Relaxed structures from a DFT study of Pd at the Σ9 (114)[1-10] symmetric tilt grain boundary in bcc Mo

They can include metastable forms and reference structures, such as a clean host or a free molecule. Learned potentials proposed many of the starting structures, and made any amorphous part.

A slab (143 Mo and 1 Pd atoms), relaxed in r2SCAN with the first 20 atoms held:
144
Lattice="8.9117 0 0 0 9.4523 0 0 0 38.85" pbc="T T F"
Mo 3.34 0.533 18.124
Mo 7.796 0.533 18.124
Mo 1.112 5.259 18.124
Mo 5.568 5.259 18.124
Mo 3.34 3.082 18.81
Mo 7.796 3.082 18.81
Mo 1.112 7.808 18.81
Mo 5.568 7.808 18.81
Mo 1.112 3.729 20.151
Mo 5.568 3.729 20.151
Mo 3.34 8.455 20.151
Mo 7.796 8.455 20.151
Mo 1.112 1.107 20.379
Mo 5.568 1.107 20.379
Mo 3.34 5.833 20.379
Mo 7.796 5.833 20.379
Mo 3.34 3.213 21.536
Mo 7.796 3.213 21.536
Mo 1.112 7.939 21.536
Mo 5.568 7.939 21.536
Pd 1.109 0.965 6.497
Mo 5.565 1.084 6.487
Mo 3.348 5.805 6.51
Mo 7.784 5.801 6.51
Mo 5.566 3.549 7.141
Mo 3.291 8.279 7.141
Mo 7.842 8.279 7.141
Mo 1.109 3.632 7.178
Mo 3.437 1.502 7.78
Mo 7.695 1.501 7.78
Mo 1.111 6.225 7.763
Mo 5.566 6.268 7.758
Mo 3.332 4.158 8.453
Mo 7.8 4.159 8.453
Mo 1.111 8.772 8.526
Mo 5.566 8.849 8.46
Mo 1.11 2.071 9.208
Mo 5.566 2.075 9.288
Mo 3.345 6.8 9.297
Mo 7.789 6.8 9.296
Mo 1.11 4.681 10.015
Mo 5.565 4.679 10.007
Mo 3.341 9.42 9.998
Mo 7.79 9.42 9.997
Mo 3.324 2.57 10.749
Mo 7.809 2.57 10.748
Mo 1.11 7.29 10.756
Mo 5.567 7.297 10.755
Mo 1.11 0.459 11.466
Mo 5.566 0.461 11.473
Mo 3.337 5.184 11.479
Mo 7.796 5.183 11.479
Mo 1.111 3.079 12.225
Mo 5.567 3.088 12.242
Mo 3.336 7.821 12.249
Mo 7.797 7.821 12.248
Mo 3.338 0.993 12.962
Mo 7.795 0.994 12.962
Mo 1.11 5.715 12.972
Mo 5.566 5.722 12.962
Mo 3.342 3.628 13.727
Mo 7.792 3.628 13.727
Mo 1.111 8.353 13.723
Mo 5.567 8.359 13.73
Mo 1.111 1.517 14.447
Mo 5.567 1.515 14.448
Mo 3.341 6.242 14.45
Mo 7.794 6.242 14.45
Mo 1.112 4.14 15.197
Mo 5.568 4.14 15.2
Mo 3.339 8.868 15.207
Mo 7.796 8.867 15.206
Mo 3.34 2.021 15.925
Mo 7.797 2.021 15.925
Mo 1.112 6.747 15.931
Mo 5.568 6.744 15.928
Mo 3.339 4.676 16.705
Mo 7.799 4.676 16.705
Mo 1.113 9.403 16.701
Mo 5.569 9.403 16.704
Mo 1.113 2.555 17.427
Mo 5.569 2.557 17.424
Mo 3.34 7.283 17.424
Mo 7.798 7.283 17.424
Mo 3.34 0.647 22.167
Mo 7.796 0.647 22.167
Mo 1.112 5.373 22.167
Mo 5.568 5.373 22.167
Mo 1.113 2.684 22.931
Mo 5.569 2.684 22.932
Mo 3.341 7.41 22.931
Mo 7.797 7.41 22.931
Mo 1.113 0.084 23.63
Mo 5.568 0.084 23.63
Mo 3.341 4.81 23.63
Mo 7.796 4.81 23.63
Mo 3.339 2.155 24.424
Mo 7.795 2.155 24.424
Mo 1.111 6.881 24.423
Mo 5.567 6.881 24.423
Mo 1.111 4.278 25.135
Mo 5.567 4.278 25.135
Mo 3.339 9.004 25.135
Mo 7.795 9.004 25.135
Mo 1.111 1.646 25.885
Mo 5.567 1.646 25.885
Mo 3.339 6.373 25.885
Mo 7.795 6.373 25.885
Mo 3.339 3.756 26.596
Mo 7.795 3.756 26.596
Mo 1.111 8.482 26.596
Mo 5.567 8.482 26.596
Mo 3.339 1.114 27.388
Mo 7.795 1.114 27.388
Mo 1.111 5.84 27.388
Mo 5.567 5.84 27.388
Mo 1.11 3.23 28.105
Mo 5.566 3.23 28.105
Mo 3.338 7.956 28.105
Mo 7.794 7.956 28.105
Mo 1.109 0.617 28.847
Mo 5.565 0.617 28.847
Mo 3.337 5.343 28.847
Mo 7.793 5.343 28.847
Mo 3.339 2.736 29.562
Mo 7.795 2.736 29.562
Mo 1.111 7.462 29.562
Mo 5.567 7.462 29.562
Mo 3.338 0.07 30.402
Mo 7.794 0.07 30.401
Mo 1.111 4.796 30.401
Mo 5.566 4.796 30.401
Mo 1.11 2.155 31.094
Mo 5.566 2.155 31.094
Mo 3.338 6.881 31.094
Mo 7.794 6.881 31.094
Mo 3.337 4.173 31.713
Mo 7.793 4.173 31.713
Mo 1.109 8.899 31.713
Mo 5.565 8.899 31.713
Mo 3.338 1.714 32.356
Mo 7.794 1.714 32.356
Mo 1.11 6.441 32.356
Mo 5.566 6.441 32.356

A slab (144 Mo and 1 Pd atoms), relaxed in r2SCAN with the first 20 atoms held:
145
Lattice="8.9117 0 0 0 9.4523 0 0 0 38.85" pbc="T T F"
Mo 3.34 0.533 18.124
Mo 7.796 0.533 18.124
Mo 1.112 5.259 18.124
Mo 5.568 5.259 18.124
Mo 3.34 3.082 18.81
Mo 7.796 3.082 18.81
Mo 1.112 7.808 18.81
Mo 5.568 7.808 18.81
Mo 1.112 3.729 20.151
Mo 5.568 3.729 20.151
Mo 3.34 8.455 20.151
Mo 7.796 8.455 20.151
Mo 1.112 1.107 20.379
Mo 5.568 1.107 20.379
Mo 3.34 5.833 20.379
Mo 7.796 5.833 20.379
Mo 3.34 3.213 21.536
Mo 7.796 3.213 21.536
Mo 1.112 7.939 21.536
Mo 5.568 7.939 21.536
Pd 3.339 3.051 5.66
Mo 1.135 1.114 6.473
Mo 5.539 1.113 6.473
Mo 3.339 5.735 6.488
Mo 7.795 5.742 6.506
Mo 1.082 3.532 7.123
Mo 5.594 3.532 7.122
Mo 3.337 8.26 7.137
Mo 7.793 8.262 7.131
Mo 7.793 1.51 7.74
Mo 3.337 1.446 7.793
Mo 1.111 6.223 7.759
Mo 5.563 6.223 7.759
Mo 1.103 8.859 8.448
Mo 5.574 8.86 8.449
Mo 3.339 4.142 8.451
Mo 7.795 4.154 8.476
Mo 1.107 2.075 9.291
Mo 5.569 2.076 9.29
Mo 3.338 6.801 9.266
Mo 7.794 6.809 9.283
Mo 1.108 4.685 10.002
Mo 5.567 4.685 10.002
Mo 3.338 9.398 10.023
Mo 7.793 9.412 9.999
Mo 7.794 2.57 10.749
Mo 1.108 7.3 10.746
Mo 5.569 7.3 10.746
Mo 3.338 2.567 10.752
Mo 1.108 0.455 11.47
Mo 5.569 0.456 11.47
Mo 3.339 5.182 11.467
Mo 7.795 5.188 11.484
Mo 3.339 7.817 12.241
Mo 7.795 7.817 12.245
Mo 1.111 3.091 12.25
Mo 5.566 3.091 12.25
Mo 3.338 0.993 12.966
Mo 7.794 0.994 12.961
Mo 1.11 5.717 12.96
Mo 5.567 5.718 12.96
Mo 3.339 3.629 13.726
Mo 7.795 3.628 13.725
Mo 1.111 8.355 13.724
Mo 5.567 8.355 13.724
Mo 1.111 1.517 14.446
Mo 5.567 1.517 14.446
Mo 3.339 6.244 14.448
Mo 7.795 6.245 14.451
Mo 1.112 4.142 15.205
Mo 5.568 4.143 15.204
Mo 3.34 8.867 15.203
Mo 7.796 8.867 15.203
Mo 3.34 2.021 15.928
Mo 7.796 2.02 15.927
Mo 1.113 6.747 15.925
Mo 5.567 6.746 15.925
Mo 3.341 4.677 16.702
Mo 7.797 4.678 16.703
Mo 1.113 9.403 16.704
Mo 5.569 9.403 16.704
Mo 1.113 2.557 17.423
Mo 5.569 2.557 17.423
Mo 3.341 7.283 17.425
Mo 7.797 7.284 17.426
Mo 3.34 0.647 22.167
Mo 7.795 0.647 22.167
Mo 1.112 5.373 22.167
Mo 5.567 5.373 22.167
Mo 1.112 2.684 22.931
Mo 5.568 2.684 22.931
Mo 3.34 7.41 22.932
Mo 7.796 7.41 22.932
Mo 1.112 0.083 23.63
Mo 5.567 0.083 23.63
Mo 3.34 4.809 23.63
Mo 7.795 4.809 23.63
Mo 3.338 2.154 24.423
Mo 7.794 2.154 24.423
Mo 1.11 6.881 24.423
Mo 5.566 6.881 24.423
Mo 1.11 4.277 25.135
Mo 5.566 4.277 25.135
Mo 3.338 9.004 25.135
Mo 7.794 9.004 25.135
Mo 1.109 1.646 25.885
Mo 5.565 1.646 25.885
Mo 3.337 6.372 25.885
Mo 7.793 6.372 25.885
Mo 3.337 3.756 26.596
Mo 7.793 3.756 26.596
Mo 1.109 8.482 26.596
Mo 5.565 8.482 26.596
Mo 3.337 1.113 27.388
Mo 7.793 1.113 27.388
Mo 1.109 5.839 27.388
Mo 5.565 5.839 27.388
Mo 1.108 3.229 28.104
Mo 5.564 3.229 28.104
Mo 3.336 7.955 28.104
Mo 7.792 7.955 28.104
Mo 1.107 0.616 28.847
Mo 5.563 0.616 28.847
Mo 3.335 5.342 28.847
Mo 7.791 5.342 28.847
Mo 3.336 2.735 29.561
Mo 7.792 2.735 29.561
Mo 1.108 7.461 29.561
Mo 5.564 7.461 29.561
Mo 3.336 0.069 30.401
Mo 7.792 0.069 30.401
Mo 1.108 4.795 30.401
Mo 5.564 4.795 30.401
Mo 1.108 2.154 31.093
Mo 5.563 2.154 31.093
Mo 3.336 6.88 31.093
Mo 7.792 6.88 31.093
Mo 3.335 4.171 31.712
Mo 7.791 4.171 31.712
Mo 1.107 8.898 31.712
Mo 5.563 8.898 31.712
Mo 3.336 1.713 32.355
Mo 7.791 1.713 32.356
Mo 1.108 6.439 32.355
Mo 5.564 6.439 32.355

A slab (143 Mo and 1 Pd atoms), relaxed in r2SCAN with the first 20 atoms held:
144
Lattice="8.9117 0 0 0 9.4523 0 0 0 38.85" pbc="T T F"
Mo 3.34 0.533 18.124
Mo 7.796 0.533 18.124
Mo 1.112 5.259 18.124
Mo 5.568 5.259 18.124
Mo 3.34 3.082 18.81
Mo 7.796 3.082 18.81
Mo 1.112 7.808 18.81
Mo 5.568 7.808 18.81
Mo 1.112 3.729 20.151
Mo 5.568 3.729 20.151
Mo 3.34 8.455 20.151
Mo 7.796 8.455 20.151
Mo 1.112 1.107 20.379
Mo 5.568 1.107 20.379
Mo 3.34 5.833 20.379
Mo 7.796 5.833 20.379
Mo 3.34 3.213 21.536
Mo 7.796 3.213 21.536
Mo 1.112 7.939 21.536
Mo 5.568 7.939 21.536
Mo 1.112 1.049 6.497
Mo 5.568 1.049 6.497
Mo 3.34 5.775 6.497
Mo 7.795 5.775 6.497
Mo 1.11 3.507 7.136
Mo 5.566 3.507 7.136
Mo 3.338 8.233 7.136
Mo 7.794 8.233 7.136
Mo 3.338 1.495 7.759
Mo 7.794 1.495 7.759
Mo 1.11 6.221 7.759
Mo 5.566 6.221 7.759
Mo 3.339 4.135 8.454
Mo 7.795 4.135 8.454
Mo 1.111 8.861 8.454
Mo 5.567 8.861 8.454
Mo 1.111 2.074 9.287
Mo 5.567 2.074 9.287
Mo 3.339 6.8 9.287
Mo 7.795 6.8 9.287
Mo 1.11 4.681 10.005
Mo 5.566 4.681 10.005
Mo 3.338 9.408 10.006
Mo 7.794 9.408 10.005
Mo 3.339 2.569 10.75
Mo 7.795 2.569 10.75
Mo 1.111 7.295 10.75
Mo 5.567 7.295 10.75
Mo 1.111 0.454 11.474
Mo 5.567 0.454 11.474
Mo 3.339 5.18 11.474
Mo 7.795 5.18 11.474
Mo 1.111 3.088 12.248
Mo 5.567 3.088 12.248
Mo 3.339 7.814 12.248
Mo 7.795 7.814 12.248
Mo 3.339 0.989 12.961
Mo 7.795 0.989 12.961
Mo 1.111 5.715 12.961
Mo 5.567 5.715 12.961
Mo 3.339 3.627 13.724
Mo 7.795 3.627 13.724
Mo 1.111 8.353 13.724
Mo 5.567 8.353 13.724
Mo 1.111 1.516 14.448
Mo 5.568 1.516 14.448
Mo 3.34 6.242 14.448
Mo 7.795 6.242 14.448
Mo 1.112 4.14 15.204
Mo 5.568 4.14 15.204
Mo 3.34 8.866 15.204
Mo 7.796 8.866 15.204
Mo 3.341 2.018 15.926
Mo 7.796 2.018 15.926
Mo 1.113 6.744 15.926
Mo 5.569 6.744 15.927
Mo 3.341 4.675 16.703
Mo 7.797 4.675 16.703
Mo 1.113 9.401 16.703
Mo 5.569 9.401 16.703
Mo 1.113 2.556 17.424
Mo 5.569 2.556 17.424
Mo 3.341 7.282 17.424
Mo 7.797 7.282 17.425
Mo 3.34 0.646 22.168
Mo 7.796 0.651 22.163
Mo 1.114 5.374 22.165
Mo 5.566 5.374 22.165
Mo 1.114 2.685 22.932
Mo 5.568 2.685 22.932
Mo 3.341 7.409 22.935
Mo 7.797 7.41 22.938
Mo 1.113 0.086 23.625
Mo 5.568 0.086 23.625
Mo 3.341 4.809 23.633
Mo 7.796 4.811 23.63
Mo 3.339 2.158 24.42
Mo 7.795 2.157 24.424
Mo 1.113 6.882 24.423
Mo 5.566 6.882 24.423
Mo 1.11 4.282 25.132
Mo 5.569 4.282 25.132
Mo 3.339 9.008 25.136
Mo 7.795 9.005 25.125
Mo 1.111 1.654 25.886
Mo 5.567 1.654 25.886
Mo 3.339 6.375 25.893
Mo 7.795 6.371 25.901
Mo 3.339 3.759 26.61
Mo 7.795 3.762 26.598
Mo 1.112 8.486 26.587
Mo 5.566 8.486 26.587
Mo 3.339 1.119 27.38
Mo 7.795 1.115 27.371
Mo 1.109 5.84 27.392
Mo 5.569 5.84 27.392
Mo 1.104 3.237 28.108
Mo 5.574 3.238 28.108
Mo 7.795 7.947 28.092
Mo 3.339 7.957 28.112
Mo 1.123 0.626 28.845
Mo 5.553 0.627 28.845
Mo 3.338 5.349 28.859
Mo 7.793 5.324 28.883
Mo 3.338 2.738 29.579
Mo 7.795 2.714 29.555
Mo 1.115 7.463 29.556
Mo 5.562 7.464 29.556
Mo 7.795 0.058 30.324
Mo 3.338 0.093 30.396
Mo 1.139 4.841 30.396
Mo 5.537 4.841 30.396
Mo 1.065 2.159 31.087
Mo 5.612 2.157 31.088
Mo 3.338 6.903 31.124
Mo 7.794 6.918 31.08
Mo 3.339 4.159 31.681
Mo 1.079 8.951 31.725
Mo 5.597 8.952 31.724
Pd 7.794 4.165 31.793
Mo 3.338 1.681 32.339
Mo 1.076 6.44 32.34
Mo 5.6 6.442 32.34
Mo 7.795 1.348 32.351
